Relaxed structures from a DFT study of these cases:
- MoCl5 adsorbed on a full inhibitor layer of methanethiol (bound by MeSH + OH* → CH3S* + H2O; 4.5 per nm²) on amorphous Al2O3 with 7.2 OH per nm²
- the reaction [CH3S]* + MoCl5 → Cl* + [CH3S]MoCl4 at a full inhibitor layer of methanethiol (bound by MeSH + OH* → CH3S* + H2O; 4.5 per nm²) on amorphous Al2O3 with 7.2 OH per nm²
- the reaction MoCl5 → MoCl4* + Cl* at a full inhibitor layer of methanethiol (bound by MeSH + OH* → CH3S* + H2O; 4.5 per nm²) on amorphous Al2O3 with 7.2 OH per nm²
- the reaction O-H* + MoCl5 → O-MoCl4* + HCl at a full inhibitor layer of methanethiol (bound by MeSH + OH* → CH3S* + H2O; 4.5 per nm²) on amorphous Al2O3 with 7.2 OH per nm²
- MoCl5 adsorbed on a full inhibitor layer of methanethiol (bound by MeSH + OH* → CH3S* + H2O; 4.5 per nm²), less one molecule per cell, on amorphous Al2O3 with 7.2 OH per nm²
- the reaction [CH3S]* + MoCl5 → Cl* + [CH3S]MoCl4 at a full inhibitor layer of methanethiol (bound by MeSH + OH* → CH3S* + H2O; 4.5 per nm²), less one molecule per cell, on amorphous Al2O3 with 7.2 OH per nm²
- the reaction O-H* + MoCl5 → O-MoCl4* + HCl at a full inhibitor layer of methanethiol (bound by MeSH + OH* → CH3S* + H2O; 4.5 per nm²), less one molecule per cell, on amorphous Al2O3 with 7.2 OH per nm²

They can include metastable forms and reference structures, such as a clean host or a free molecule. Learned potentials proposed many of the starting structures, and made any amorphous part.

A slab (Al36C4Cl5H22MoO57S4, net moment 1 μB), relaxed in r2SCAN+rVV10 with the first 52 atoms held:
129
Lattice="10.3634 0 0 -0.0736 10.699 0 0 0 27.5" pbc="T T F"
H 0.559 4.656 6
H 9.607 0.713 6.199
H 5.632 10.403 6.731
O 0.467 5.129 6.829
O 9.748 10.666 6.761
H 9.216 6.821 7.071
O 5.081 10.394 7.52
H 5.85 3.325 7.611
H 1.074 0.032 7.696
O 8.667 6.339 7.703
O 9.895 2.857 7.856
O 7.309 9.059 7.923
O 7.394 1.112 8.008
O 5.21 2.731 8.013
O 2.407 3.369 8.13
Al 9.449 4.684 8.081
Al 1.776 5.05 8.104
O 2.843 6.349 8.106
Al 8.641 10.293 8.097
O 1.708 0.529 8.281
Al 1.059 2.227 8.485
Al 5.694 1.061 8.626
O 7.882 4.029 8.639
O 9.609 8.793 8.656
Al 8.473 2.212 8.85
Al 5.698 9.097 8.78
Al 8.071 7.672 8.858
O 3.776 9.044 9.201
Al 3.864 3.176 9.336
O 0.419 4.942 9.326
O 9.387 0.712 9.424
Al 3.141 7.388 9.432
O 4.031 1.361 9.509
O 6.329 7.542 9.528
Al 2.936 10.63 9.5
O 5.972 10.427 9.972
Al 6.879 4.149 10.114
O 0.801 2.328 10.245
O 5.134 4.168 10.174
Al 10.305 8.272 10.16
O 1.593 7.613 10.329
O 9.011 7.104 10.36
O 7.605 2.534 10.503
O 2.728 4.054 10.619
Al 0.226 0.58 10.739
O 4.096 6.629 10.674
Al 0.954 4.024 10.781
O 1.936 10.629 10.955
O 7.274 5.504 11.122
Al 5.875 6.843 11.183
O 9.971 9.604 11.252
Al 4.009 4.947 11.604
Al 5.904 10.095 11.648
Al 8.879 5.925 11.708
O 10.04 4.539 11.928
Al 1.995 7.239 12.045
Al 8.051 1.853 12.087
O 9.753 1.302 12.227
O 6.417 8.449 12.209
O 6.88 0.603 12.56
O 2.481 5.639 12.558
O 5.229 6.008 12.641
O 4.437 10.502 12.613
O 4.549 3.584 12.736
O 0.325 7.459 12.692
Al 2.574 10.429 12.682
Al 10.106 9.139 12.9
O 2.757 8.544 12.974
O 7.696 3.168 13.177
O 2.348 1.426 13.328
O 8.62 5.962 13.492
O 0.909 10.219 13.553
Al 0.399 1.205 13.747
Al 3.541 2.601 13.818
Al 6.059 3.423 13.764
Al 9.582 4.368 13.809
Al 7.108 8.463 13.918
Al 5.583 0.386 13.964
O 8.857 8.619 13.98
O 0.282 2.923 14.306
Al 2.255 5.319 14.304
Al 5.156 6.166 14.36
Al 9.929 6.999 14.415
O 5.145 1.98 14.451
O 0.543 5.492 14.495
H 1.203 3.254 14.624
Al 2.74 8.23 14.735
O 2.653 3.727 14.771
O 3.462 6.592 14.838
O 6.675 10.001 14.766
O 6.037 4.737 14.928
O 6.479 7.178 14.908
O 9.419 0.91 14.976
O 1.034 7.992 15.283
O 8.663 4.143 15.382
Al 7.577 5.599 15.514
Al 8.097 0.011 15.733
S 3.79 9.929 15.738
Al 9.129 2.524 15.934
O 8.959 6.747 15.935
H 1.476 10.694 16.047
H 0.838 8.12 16.22
O 7.525 1.635 16.275
H 2.754 1.272 16.392
H 8.74 7.57 16.447
C 2.51 0.217 16.507
H 6.768 1.953 16.809
H 0.461 4.753 17.068
H 1.946 3.778 17.221
S 8.626 9.414 17.425
Cl 4.89 2.759 17.495
H 6.267 8.769 17.567
H 2.406 10.685 17.569
C 0.973 3.993 17.659
S 10.345 2.456 17.768
Cl 3.85 5.834 17.828
S 7.032 5.466 17.857
H 9.245 6.207 18.35
C 6.999 9.193 18.252
H 6.656 10.151 18.639
H 1.126 4.359 18.672
C 8.517 5.592 18.873
H 8.909 4.588 19.044
H 7.151 8.505 19.082
Mo 5.248 4.484 19.151
H 8.232 6.047 19.821
Cl 6.773 3.034 20.073
Cl 3.475 3.65 20.371
Cl 5.563 6.128 20.722

A slab (Al36C4H22O57S4), relaxed in r2SCAN+rVV10 with the first 52 atoms held:
123
Lattice="10.3634 0 0 -0.0736 10.699 0 0 0 27.5" pbc="T T F"
H 0.559 4.656 6
H 9.607 0.713 6.199
H 5.632 10.403 6.731
O 0.467 5.129 6.829
O 9.748 10.666 6.761
H 9.216 6.821 7.071
O 5.081 10.394 7.52
H 5.85 3.325 7.611
H 1.074 0.032 7.696
O 8.667 6.339 7.703
O 9.895 2.857 7.856
O 7.309 9.059 7.923
O 7.394 1.112 8.008
O 5.21 2.731 8.013
O 2.407 3.369 8.13
Al 9.449 4.684 8.081
Al 1.776 5.05 8.104
O 2.843 6.349 8.106
Al 8.641 10.293 8.097
O 1.708 0.529 8.281
Al 1.059 2.227 8.485
Al 5.694 1.061 8.626
O 7.882 4.029 8.639
O 9.609 8.793 8.656
Al 8.473 2.212 8.85
Al 5.698 9.097 8.78
Al 8.071 7.672 8.858
O 3.776 9.044 9.201
Al 3.864 3.176 9.336
O 0.419 4.942 9.326
O 9.387 0.712 9.424
Al 3.141 7.388 9.432
O 4.031 1.361 9.509
O 6.329 7.542 9.528
Al 2.936 10.63 9.5
O 5.972 10.427 9.972
Al 6.879 4.149 10.114
O 0.801 2.328 10.245
O 5.134 4.168 10.174
Al 10.305 8.272 10.16
O 1.593 7.613 10.329
O 9.011 7.104 10.36
O 7.605 2.534 10.503
O 2.728 4.054 10.619
Al 0.226 0.58 10.739
O 4.096 6.629 10.674
Al 0.954 4.024 10.781
O 1.936 10.629 10.955
O 7.274 5.504 11.122
Al 5.875 6.843 11.183
O 9.971 9.604 11.252
Al 4.009 4.947 11.604
Al 5.896 10.114 11.647
Al 8.892 5.921 11.691
O 10.027 4.504 11.914
Al 1.973 7.227 12.047
Al 8.059 1.875 12.083
O 9.75 1.299 12.24
O 6.424 8.481 12.182
O 6.859 0.654 12.537
O 2.46 5.625 12.557
O 5.224 5.992 12.646
O 4.441 10.522 12.643
O 4.551 3.581 12.745
O 0.302 7.431 12.675
Al 2.578 10.4 12.686
Al 10.089 9.099 12.903
O 2.756 8.516 12.986
O 7.719 3.193 13.194
O 2.352 1.405 13.349
O 8.606 5.945 13.437
O 0.908 10.187 13.536
Al 0.428 1.177 13.735
Al 3.542 2.598 13.824
Al 6.067 3.495 13.767
Al 9.487 4.342 13.787
Al 7.051 8.523 13.922
Al 5.617 0.447 13.959
O 8.823 8.587 13.992
O 0.256 2.893 14.318
Al 2.194 5.298 14.295
Al 5.14 6.239 14.366
Al 9.806 6.94 14.429
O 5.163 2.03 14.503
O 0.48 5.465 14.509
H 1.186 3.24 14.611
Al 2.689 8.184 14.749
O 2.616 3.705 14.77
O 6.745 10.127 14.766
O 3.392 6.537 14.885
O 6.136 7.497 14.916
O 9.526 0.845 15.043
O 6.063 4.811 14.951
O 0.954 7.963 15.28
O 8.695 4.04 15.427
Al 8.157 0.006 15.782
S 3.777 9.872 15.751
Al 9.332 2.477 15.935
O 8.75 6.64 15.938
H 1.584 0.09 16.01
Al 7.54 5.265 15.95
H 0.673 8.422 16.082
H 2.848 1.259 16.438
O 7.707 1.639 16.41
C 2.544 0.216 16.509
H 8.594 7.447 16.481
H 7.138 1.99 17.101
H 0.324 4.914 17.148
H 1.945 4.181 17.213
H 6.318 8.497 17.248
S 8.604 9.343 17.458
H 2.369 10.657 17.56
S 0.234 2.54 17.748
C 0.966 4.22 17.689
S 6.718 4.98 17.98
C 6.911 8.931 18.051
H 6.429 9.825 18.443
H 1.08 4.562 18.716
H 8.671 6.254 18.731
H 7.02 8.204 18.853
H 8.847 4.514 19.061
C 8.152 5.352 19.057
H 7.772 5.51 20.065

A slab (Al36C4H22O57S4), relaxed in r2SCAN+rVV10 with the first 52 atoms held:
123
Lattice="10.3634 0 0 -0.0736 10.699 0 0 0 27.5" pbc="T T F"
H 0.559 4.656 6
H 9.607 0.713 6.199
H 5.632 10.403 6.731
O 0.467 5.129 6.829
O 9.748 10.666 6.761
H 9.216 6.821 7.071
O 5.081 10.394 7.52
H 5.85 3.325 7.611
H 1.074 0.032 7.696
O 8.667 6.339 7.703
O 9.895 2.857 7.856
O 7.309 9.059 7.923
O 7.394 1.112 8.008
O 5.21 2.731 8.013
O 2.407 3.369 8.13
Al 9.449 4.684 8.081
Al 1.776 5.05 8.104
O 2.843 6.349 8.106
Al 8.641 10.293 8.097
O 1.708 0.529 8.281
Al 1.059 2.227 8.485
Al 5.694 1.061 8.626
O 7.882 4.029 8.639
O 9.609 8.793 8.656
Al 8.473 2.212 8.85
Al 5.698 9.097 8.78
Al 8.071 7.672 8.858
O 3.776 9.044 9.201
Al 3.864 3.176 9.336
O 0.419 4.942 9.326
O 9.387 0.712 9.424
Al 3.141 7.388 9.432
O 4.031 1.361 9.509
O 6.329 7.542 9.528
Al 2.936 10.63 9.5
O 5.972 10.427 9.972
Al 6.879 4.149 10.114
O 0.801 2.328 10.245
O 5.134 4.168 10.174
Al 10.305 8.272 10.16
O 1.593 7.613 10.329
O 9.011 7.104 10.36
O 7.605 2.534 10.503
O 2.728 4.054 10.619
Al 0.226 0.58 10.739
O 4.096 6.629 10.674
Al 0.954 4.024 10.781
O 1.936 10.629 10.955
O 7.274 5.504 11.122
Al 5.875 6.843 11.183
O 9.971 9.604 11.252
Al 4.009 4.947 11.604
Al 5.895 10.114 11.647
Al 8.89 5.916 11.687
O 10.031 4.501 11.916
Al 1.977 7.23 12.05
Al 8.059 1.875 12.083
O 9.754 1.306 12.239
O 6.421 8.484 12.184
O 6.864 0.65 12.536
O 2.462 5.627 12.562
O 5.229 5.991 12.647
O 4.444 10.53 12.645
O 4.548 3.586 12.749
O 0.311 7.44 12.688
Al 2.581 10.404 12.686
Al 10.089 9.106 12.906
O 2.762 8.521 12.985
O 7.705 3.198 13.176
O 2.355 1.41 13.347
O 8.61 5.947 13.429
O 0.912 10.192 13.533
Al 0.432 1.18 13.733
Al 3.544 2.602 13.829
Al 6.066 3.511 13.764
Al 9.496 4.345 13.788
Al 7.049 8.536 13.926
Al 5.623 0.458 13.956
O 8.821 8.595 13.99
O 0.27 2.888 14.347
Al 2.193 5.303 14.303
Al 5.142 6.248 14.368
Al 9.808 6.942 14.42
O 5.17 2.038 14.507
O 0.478 5.462 14.508
H 1.214 3.244 14.621
Al 2.692 8.189 14.747
O 2.608 3.705 14.772
O 6.746 10.143 14.779
O 3.395 6.542 14.885
O 6.128 7.514 14.915
O 9.518 0.848 15.028
O 6.062 4.82 14.963
O 0.958 7.965 15.279
O 8.675 4.02 15.397
Al 8.166 0.014 15.79
S 3.774 9.877 15.752
Al 9.365 2.484 15.926
Al 7.554 5.255 15.946
O 8.745 6.64 15.921
H 1.577 0.081 16.011
H 0.726 8.253 16.169
H 2.837 1.262 16.433
C 2.536 0.218 16.506
O 7.77 1.639 16.482
H 8.587 7.437 16.477
H 7.142 2.026 17.1
H 6.277 8.494 17.214
S 8.565 9.316 17.458
H 2.365 10.663 17.559
S 0.384 2.672 17.65
S 6.873 4.95 18.029
C 6.85 8.954 18.017
H 6.365 9.87 18.351
H 9.272 4.977 18.532
H 9.475 1.022 18.93
C 8.383 5.465 18.933
H 8.514 6.546 18.88
H 6.921 8.264 18.855
C 9.706 2.081 19.036
H 8.781 2.654 19.103
H 10.278 2.234 19.949
H 8.255 5.178 19.976

A slab (Al36C4Cl5H22MoO57S4, net moment 3 μB), relaxed in r2SCAN+rVV10 with the first 52 atoms held:
129
Lattice="10.3634 0 0 -0.0736 10.699 0 0 0 27.5" pbc="T T F"
H 0.559 4.656 6
H 9.607 0.713 6.199
H 5.632 10.403 6.731
O 0.467 5.129 6.829
O 9.748 10.666 6.761
H 9.216 6.821 7.071
O 5.081 10.394 7.52
H 5.85 3.325 7.611
H 1.074 0.032 7.696
O 8.667 6.339 7.703
O 9.895 2.857 7.856
O 7.309 9.059 7.923
O 7.394 1.112 8.008
O 5.21 2.731 8.013
O 2.407 3.369 8.13
Al 9.449 4.684 8.081
Al 1.776 5.05 8.104
O 2.843 6.349 8.106
Al 8.641 10.293 8.097
O 1.708 0.529 8.281
Al 1.059 2.227 8.485
Al 5.694 1.061 8.626
O 7.882 4.029 8.639
O 9.609 8.793 8.656
Al 8.473 2.212 8.85
Al 5.698 9.097 8.78
Al 8.071 7.672 8.858
O 3.776 9.044 9.201
Al 3.864 3.176 9.336
O 0.419 4.942 9.326
O 9.387 0.712 9.424
Al 3.141 7.388 9.432
O 4.031 1.361 9.509
O 6.329 7.542 9.528
Al 2.936 10.63 9.5
O 5.972 10.427 9.972
Al 6.879 4.149 10.114
O 0.801 2.328 10.245
O 5.134 4.168 10.174
Al 10.305 8.272 10.16
O 1.593 7.613 10.329
O 9.011 7.104 10.36
O 7.605 2.534 10.503
O 2.728 4.054 10.619
Al 0.226 0.58 10.739
O 4.096 6.629 10.674
Al 0.954 4.024 10.781
O 1.936 10.629 10.955
O 7.274 5.504 11.122
Al 5.875 6.843 11.183
O 9.971 9.604 11.252
Al 4.009 4.947 11.604
Al 5.914 10.094 11.641
Al 8.874 5.944 11.707
O 10.021 4.55 11.911
Al 1.998 7.203 12.04
Al 8.085 1.84 12.085
O 6.449 8.458 12.213
O 9.789 1.29 12.25
O 6.905 0.594 12.538
O 2.481 5.61 12.603
O 5.241 6.008 12.621
O 4.451 10.507 12.599
O 0.323 7.444 12.672
Al 2.59 10.441 12.657
O 4.495 3.612 12.804
O 2.768 8.529 12.93
Al 10.143 9.141 12.896
O 7.716 3.169 13.166
O 2.357 1.464 13.26
O 8.601 5.976 13.506
O 0.958 10.198 13.56
Al 6.061 3.424 13.743
Al 0.485 1.19 13.799
Al 9.559 4.369 13.764
Al 3.548 2.565 13.905
Al 7.163 8.502 13.913
Al 5.639 0.351 13.965
O 8.919 8.61 14.005
O 0.257 2.939 14.278
Al 5.185 6.189 14.332
O 5.199 1.959 14.418
Al 2.253 5.308 14.389
Al 9.976 7.003 14.417
O 0.525 5.458 14.451
H 1.127 3.272 14.65
Al 2.778 8.164 14.669
O 3.509 6.547 14.823
O 6.836 10.055 14.758
O 2.659 3.697 14.938
O 6.074 4.76 14.878
O 6.529 7.195 14.871
O 9.436 0.972 14.957
O 1.113 7.896 15.285
O 8.638 4.177 15.358
Al 7.611 5.672 15.366
S 4.081 9.746 15.409
Al 8.192 0.044 15.765
Al 9.124 2.564 15.832
O 8.995 6.744 15.95
H 1.13 7.481 16.171
O 7.581 1.651 16.34
Cl 1.972 1.018 16.362
H 8.802 7.532 16.499
H 6.738 1.98 16.714
C 4.387 9.768 17.194
Cl 4.835 2.818 17.317
Mo 2.393 3.235 17.259
Cl 1.948 5.693 17.38
H 5.283 9.183 17.395
S 8.957 9.517 17.394
H 4.573 0.113 17.485
S 10.34 2.747 17.721
Cl 4.898 6.141 17.675
H 3.53 9.344 17.71
S 6.796 5.46 17.787
H 9.551 5.013 17.861
H 7.355 7.716 18.391
C 9.61 4.175 18.552
H 8.411 0.599 18.912
H 8.631 3.896 18.945
C 7.476 6.741 18.852
H 7.078 10.032 18.9
C 8.15 10.226 18.88
H 8.537 6.53 18.982
H 10.281 4.425 19.374
Cl 2.465 3.03 19.602
H 8.619 9.762 19.745
H 6.963 6.68 19.809

A slab (Al36C4Cl5H22MoO57S4, net moment 1 μB), relaxed in r2SCAN+rVV10 with the first 52 atoms held:
129
Lattice="10.3634 0 0 -0.0736 10.699 0 0 0 27.5" pbc="T T F"
H 0.559 4.656 6
H 9.607 0.713 6.199
H 5.632 10.403 6.731
O 0.467 5.129 6.829
O 9.748 10.666 6.761
H 9.216 6.821 7.071
O 5.081 10.394 7.52
H 5.85 3.325 7.611
H 1.074 0.032 7.696
O 8.667 6.339 7.703
O 9.895 2.857 7.856
O 7.309 9.059 7.923
O 7.394 1.112 8.008
O 5.21 2.731 8.013
O 2.407 3.369 8.13
Al 9.449 4.684 8.081
Al 1.776 5.05 8.104
O 2.843 6.349 8.106
Al 8.641 10.293 8.097
O 1.708 0.529 8.281
Al 1.059 2.227 8.485
Al 5.694 1.061 8.626
O 7.882 4.029 8.639
O 9.609 8.793 8.656
Al 8.473 2.212 8.85
Al 5.698 9.097 8.78
Al 8.071 7.672 8.858
O 3.776 9.044 9.201
Al 3.864 3.176 9.336
O 0.419 4.942 9.326
O 9.387 0.712 9.424
Al 3.141 7.388 9.432
O 4.031 1.361 9.509
O 6.329 7.542 9.528
Al 2.936 10.63 9.5
O 5.972 10.427 9.972
Al 6.879 4.149 10.114
O 0.801 2.328 10.245
O 5.134 4.168 10.174
Al 10.305 8.272 10.16
O 1.593 7.613 10.329
O 9.011 7.104 10.36
O 7.605 2.534 10.503
O 2.728 4.054 10.619
Al 0.226 0.58 10.739
O 4.096 6.629 10.674
Al 0.954 4.024 10.781
O 1.936 10.629 10.955
O 7.274 5.504 11.122
Al 5.875 6.843 11.183
O 9.971 9.604 11.252
Al 4.009 4.947 11.604
Al 8.888 5.921 11.698
Al 5.899 10.089 11.65
O 10.019 4.498 11.908
Al 1.981 7.222 12.037
Al 8.033 1.852 12.086
O 6.42 8.44 12.21
O 9.729 1.28 12.272
O 6.847 0.625 12.546
O 2.479 5.636 12.563
O 5.245 5.989 12.634
O 0.302 7.423 12.641
O 4.42 10.474 12.609
O 4.547 3.589 12.72
Al 2.555 10.402 12.686
Al 10.108 9.102 12.893
O 2.716 8.538 12.972
O 7.712 3.174 13.19
O 2.315 1.391 13.33
O 8.609 5.936 13.461
O 0.857 10.204 13.619
Al 3.522 2.577 13.748
Al 0.359 1.187 13.795
Al 6.052 3.407 13.757
Al 9.507 4.324 13.775
Al 7.134 8.418 13.918
Al 5.561 0.339 13.985
O 8.877 8.572 13.975
Al 2.232 5.334 14.322
O 5.098 1.959 14.384
O 0.289 2.9 14.353
O 0.507 5.427 14.447
Al 5.195 6.14 14.351
Al 9.919 6.95 14.395
H 1.299 3.264 14.528
O 2.592 3.693 14.688
Al 2.743 8.161 14.726
O 6.764 9.998 14.702
O 3.51 6.543 14.82
O 6.476 7.166 14.936
O 6.047 4.697 14.955
O 9.385 1.052 15.268
O 1.063 7.87 15.262
O 8.699 4.101 15.42
Al 7.574 5.516 15.664
S 3.963 9.773 15.68
Al 7.987 10.698 15.828
O 8.942 6.708 15.908
H 1.941 0.232 16.137
Al 9.573 2.723 16.075
H 1.123 7.382 16.139
H 8.805 7.54 16.424
C 2.87 0.055 16.675
Cl 6.54 1.387 16.711
H 3.362 0.999 16.899
S 1.266 2.936 17.237
H 1.499 4.386 17.214
H 6.43 8.183 17.28
Cl 1.865 6.113 17.499
S 8.569 9.35 17.459
H 2.594 10.216 17.599
O 8.766 2.634 17.746
S 7.14 5.263 17.988
C 6.882 8.857 18.003
H 6.263 9.739 18.137
H 9.563 5.45 18.234
H 8.758 7.008 18.381
C 8.693 5.959 18.645
Mo 7.355 2.825 18.794
Cl 5.043 2.989 18.917
C 0.957 2.806 19.02
H 6.989 8.357 18.963
H 0.489 1.848 19.231
H 0.315 3.616 19.356
H 1.929 2.867 19.507
H 8.663 5.864 19.725
Cl 7.379 0.808 19.926
Cl 8.002 3.747 20.771

A slab (Al36C4Cl4H21MoO57S4, net moment 1 μB), relaxed in r2SCAN+rVV10 with the first 52 atoms held:
127
Lattice="10.3634 0 0 -0.0736 10.699 0 0 0 27.5" pbc="T T F"
H 0.559 4.656 6
H 9.607 0.713 6.199
H 5.632 10.403 6.731
O 0.467 5.129 6.829
O 9.748 10.666 6.761
H 9.216 6.821 7.071
O 5.081 10.394 7.52
H 5.85 3.325 7.611
H 1.074 0.032 7.696
O 8.667 6.339 7.703
O 9.895 2.857 7.856
O 7.309 9.059 7.923
O 7.394 1.112 8.008
O 5.21 2.731 8.013
O 2.407 3.369 8.13
Al 9.449 4.684 8.081
Al 1.776 5.05 8.104
O 2.843 6.349 8.106
Al 8.641 10.293 8.097
O 1.708 0.529 8.281
Al 1.059 2.227 8.485
Al 5.694 1.061 8.626
O 7.882 4.029 8.639
O 9.609 8.793 8.656
Al 8.473 2.212 8.85
Al 5.698 9.097 8.78
Al 8.071 7.672 8.858
O 3.776 9.044 9.201
Al 3.864 3.176 9.336
O 0.419 4.942 9.326
O 9.387 0.712 9.424
Al 3.141 7.388 9.432
O 4.031 1.361 9.509
O 6.329 7.542 9.528
Al 2.936 10.63 9.5
O 5.972 10.427 9.972
Al 6.879 4.149 10.114
O 0.801 2.328 10.245
O 5.134 4.168 10.174
Al 10.305 8.272 10.16
O 1.593 7.613 10.329
O 9.011 7.104 10.36
O 7.605 2.534 10.503
O 2.728 4.054 10.619
Al 0.226 0.58 10.739
O 4.096 6.629 10.674
Al 0.954 4.024 10.781
O 1.936 10.629 10.955
O 7.274 5.504 11.122
Al 5.875 6.843 11.183
O 9.971 9.604 11.252
Al 4.009 4.947 11.604
Al 5.902 10.09 11.65
Al 8.887 5.915 11.694
O 10.03 4.511 11.911
Al 1.989 7.237 12.036
Al 8.034 1.856 12.088
O 6.423 8.441 12.207
O 9.727 1.282 12.265
O 6.854 0.623 12.545
O 2.487 5.65 12.55
O 5.229 6.007 12.649
O 4.426 10.47 12.616
O 4.572 3.587 12.705
O 0.319 7.438 12.661
Al 2.557 10.415 12.686
Al 10.11 9.115 12.898
O 2.72 8.542 12.992
O 7.715 3.183 13.185
O 2.333 1.396 13.317
O 8.616 5.935 13.458
O 0.853 10.227 13.613
Al 3.541 2.577 13.733
Al 0.348 1.208 13.797
Al 6.061 3.413 13.758
Al 9.52 4.326 13.786
Al 7.124 8.419 13.918
Al 5.574 0.342 13.984
O 8.871 8.569 13.968
O 0.31 2.93 14.298
Al 2.234 5.317 14.284
O 5.113 1.961 14.381
Al 5.176 6.147 14.369
Al 9.901 6.953 14.385
H 1.299 3.265 14.507
O 0.525 5.467 14.47
O 2.637 3.707 14.659
Al 2.736 8.184 14.744
O 6.772 10 14.708
O 3.463 6.545 14.875
O 6.449 7.184 14.945
O 6.044 4.704 14.962
O 9.372 1.09 15.236
O 1.028 7.962 15.271
O 8.711 4.094 15.424
Al 7.578 5.485 15.682
S 3.947 9.79 15.719
Al 8.066 0.039 15.814
O 8.925 6.719 15.901
H 1.875 0.202 16.131
Al 9.63 2.742 16.134
H 0.743 8.289 16.134
H 8.769 7.554 16.398
C 2.853 0.187 16.605
H 3.273 1.19 16.595
Cl 6.498 1.326 16.739
S 1.199 3.029 17.226
H 6.662 8.079 17.349
S 8.712 9.412 17.424
H 2.695 10.547 17.636
O 8.703 2.607 17.764
S 7.2 5.271 18.01
C 7.084 8.81 18.035
H 9.637 5.287 18.135
H 6.409 9.653 18.146
H 8.942 6.906 18.362
C 8.829 5.854 18.599
Mo 7.309 2.816 18.808
H 0.418 1.464 18.944
C 0.923 2.428 18.93
Cl 5.002 3.073 18.851
H 7.248 8.36 19.011
H 1.911 2.327 19.38
H 0.344 3.145 19.508
H 8.843 5.727 19.676
Cl 7.231 0.808 19.958
Cl 7.934 3.736 20.796

A slab (Al36C4H22O57S4), relaxed in r2SCAN+rVV10 with the first 52 atoms held:
123
Lattice="10.3634 0 0 -0.0736 10.699 0 0 0 27.5" pbc="T T F"
H 0.559 4.656 6
H 9.607 0.713 6.199
H 5.632 10.403 6.731
O 0.467 5.129 6.829
O 9.748 10.666 6.761
H 9.216 6.821 7.071
O 5.081 10.394 7.52
H 5.85 3.325 7.611
H 1.074 0.032 7.696
O 8.667 6.339 7.703
O 9.895 2.857 7.856
O 7.309 9.059 7.923
O 7.394 1.112 8.008
O 5.21 2.731 8.013
O 2.407 3.369 8.13
Al 9.449 4.684 8.081
Al 1.776 5.05 8.104
O 2.843 6.349 8.106
Al 8.641 10.293 8.097
O 1.708 0.529 8.281
Al 1.059 2.227 8.485
Al 5.694 1.061 8.626
O 7.882 4.029 8.639
O 9.609 8.793 8.656
Al 8.473 2.212 8.85
Al 5.698 9.097 8.78
Al 8.071 7.672 8.858
O 3.776 9.044 9.201
Al 3.864 3.176 9.336
O 0.419 4.942 9.326
O 9.387 0.712 9.424
Al 3.141 7.388 9.432
O 4.031 1.361 9.509
O 6.329 7.542 9.528
Al 2.936 10.63 9.5
O 5.972 10.427 9.972
Al 6.879 4.149 10.114
O 0.801 2.328 10.245
O 5.134 4.168 10.174
Al 10.305 8.272 10.16
O 1.593 7.613 10.329
O 9.011 7.104 10.36
O 7.605 2.534 10.503
O 2.728 4.054 10.619
Al 0.226 0.58 10.739
O 4.096 6.629 10.674
Al 0.954 4.024 10.781
O 1.936 10.629 10.955
O 7.274 5.504 11.122
Al 5.875 6.843 11.183
O 9.971 9.604 11.252
Al 4.009 4.947 11.604
Al 5.895 10.113 11.647
Al 8.89 5.918 11.688
O 10.031 4.501 11.917
Al 1.976 7.229 12.049
Al 8.057 1.874 12.083
O 9.753 1.306 12.238
O 6.422 8.483 12.184
O 6.863 0.649 12.537
O 2.462 5.626 12.562
O 5.228 5.991 12.647
O 4.442 10.529 12.642
O 0.309 7.438 12.684
Al 2.579 10.404 12.686
O 4.547 3.585 12.75
Al 10.089 9.105 12.905
O 2.761 8.52 12.984
O 7.705 3.197 13.177
O 2.354 1.409 13.347
O 8.61 5.947 13.431
O 0.91 10.192 13.533
Al 0.43 1.18 13.733
Al 3.542 2.601 13.829
Al 6.066 3.506 13.766
Al 9.496 4.345 13.787
Al 7.05 8.532 13.926
Al 5.62 0.453 13.957
O 8.821 8.593 13.99
O 0.267 2.889 14.348
Al 2.193 5.302 14.303
Al 5.142 6.244 14.367
Al 9.809 6.942 14.421
O 5.167 2.035 14.506
O 0.478 5.463 14.51
H 1.212 3.244 14.623
Al 2.696 8.186 14.745
O 2.607 3.704 14.772
O 6.745 10.139 14.776
O 3.396 6.539 14.884
O 6.13 7.507 14.917
O 9.514 0.848 15.026
O 6.06 4.817 14.962
O 0.962 7.964 15.276
O 8.673 4.024 15.397
S 3.777 9.874 15.749
Al 8.163 0.015 15.788
Al 9.356 2.485 15.926
Al 7.552 5.262 15.944
O 8.749 6.643 15.923
H 1.576 0.067 16.011
H 0.724 8.28 16.156
H 2.829 1.254 16.433
C 2.535 0.208 16.505
O 7.754 1.643 16.464
H 8.59 7.44 16.478
H 7.134 2.026 17.092
H 6.27 8.531 17.231
S 8.569 9.326 17.458
H 2.367 10.651 17.558
S 0.362 2.653 17.663
S 6.865 4.966 18.027
C 6.855 8.981 18.031
H 6.385 9.902 18.373
H 9.264 4.979 18.532
H 9.415 1.026 18.932
C 8.377 5.471 18.933
H 8.514 6.551 18.884
H 6.925 8.286 18.865
C 9.654 2.083 19.037
H 8.736 2.668 19.087
H 10.214 2.233 19.959
H 8.247 5.181 19.975
